Relaxed surfaces of V2O3 (R-3c)

Miller indices refer to the conventional cell with roughly a = 5.0 Å, c = 13.9 Å. A slab's termination, or an adsorbate's site, needn't be the most stable one. Unless it was free, the lattice is the bulk crystal's, which may come from another functional.

A (01-12) slab with H added as an adsorbate (1 H, 12 O and 8 V atoms, net moment 0.9 μB), relaxed in r2SCAN with the first 10 atoms held:
21
Lattice="4.9935 0 0 0 5.5088 0 0 0 20.394" pbc="T T F"
O 1.648 1.765 6.088
O 0.849 4.519 6.089
V 2.387 0.025 6.579
V 0.111 2.779 6.579
O 4.062 1.148 7.072
O 3.429 3.902 7.072
V 2.497 2.341 7.745
V 0 5.096 7.745
O 1.733 0.499 8.333
O 0.764 3.254 8.333
O 3.335 2.342 9.582
O 4.252 5.105 9.574
V 2.538 0.554 10.106
V 0.039 3.263 10.164
O 0.971 1.705 10.9
O 1.623 4.46 10.859
V 0.014 0.02 11.284
V 2.609 2.855 11.321
O 4.216 3.853 11.836
O 3.392 1.037 12.023
H 2.947 0.547 12.721

A (01-12) slab (12 O and 8 V atoms), relaxed in r2SCAN with the first 10 atoms held:
20
Lattice="4.9935 0 0 0 5.5088 0 0 0 20.394" pbc="T T F"
O 1.648 1.765 6.088
O 0.849 4.519 6.089
V 2.387 0.025 6.579
V 0.111 2.779 6.579
O 4.062 1.148 7.072
O 3.429 3.902 7.072
V 2.497 2.341 7.745
V 0 5.096 7.745
O 1.733 0.499 8.333
O 0.764 3.254 8.333
O 3.259 2.325 9.56
O 4.231 5.079 9.56
V 2.496 0.481 10.149
V 0 3.235 10.149
O 0.932 1.675 10.816
O 1.565 4.43 10.816
V 4.884 0.046 11.314
V 2.605 2.8 11.313
O 3.344 1.059 11.803
O 4.145 3.813 11.803

A (01-12) slab (12 O and 8 V atoms), relaxed in HSE06+D4 with the first 10 atoms held:
20
Lattice="4.9935 0 0 0 5.5088 0 0 0 20.394" pbc="T T F"
O 1.648 1.765 6.088
O 0.849 4.519 6.089
V 2.387 0.025 6.579
V 0.111 2.779 6.579
O 4.062 1.148 7.072
O 3.429 3.902 7.072
V 2.497 2.341 7.745
V 0 5.096 7.745
O 1.733 0.499 8.333
O 0.764 3.254 8.333
O 3.229 2.277 9.568
O 4.261 5.032 9.568
V 2.499 0.414 10.104
V 4.992 3.169 10.104
O 0.954 1.641 10.864
O 1.542 4.396 10.864
V 4.867 0.074 11.37
V 2.622 2.829 11.37
O 3.323 1.026 11.789
O 4.167 3.781 11.789

A (01-12) slab with H added as an adsorbate (1 H, 12 O and 8 V atoms, net moment 1 μB), relaxed in HSE06+D4 with the first 10 atoms held:
21
Lattice="4.9935 0 0 0 5.5088 0 0 0 20.394" pbc="T T F"
O 1.648 1.765 6.088
O 0.849 4.519 6.089
V 2.387 0.025 6.579
V 0.111 2.779 6.579
O 4.062 1.148 7.072
O 3.429 3.902 7.072
V 2.497 2.341 7.745
V 0 5.096 7.745
O 1.733 0.499 8.333
O 0.764 3.254 8.333
O 3.306 2.279 9.568
O 4.262 5.07 9.581
V 2.536 0.507 10.101
V 0.041 3.171 10.143
O 1.596 4.425 10.85
O 0.949 1.628 10.886
V 2.588 2.803 11.332
V 0.002 5.471 11.292
O 4.237 3.8 11.813
O 3.379 0.961 12.009
H 2.92 0.441 12.669
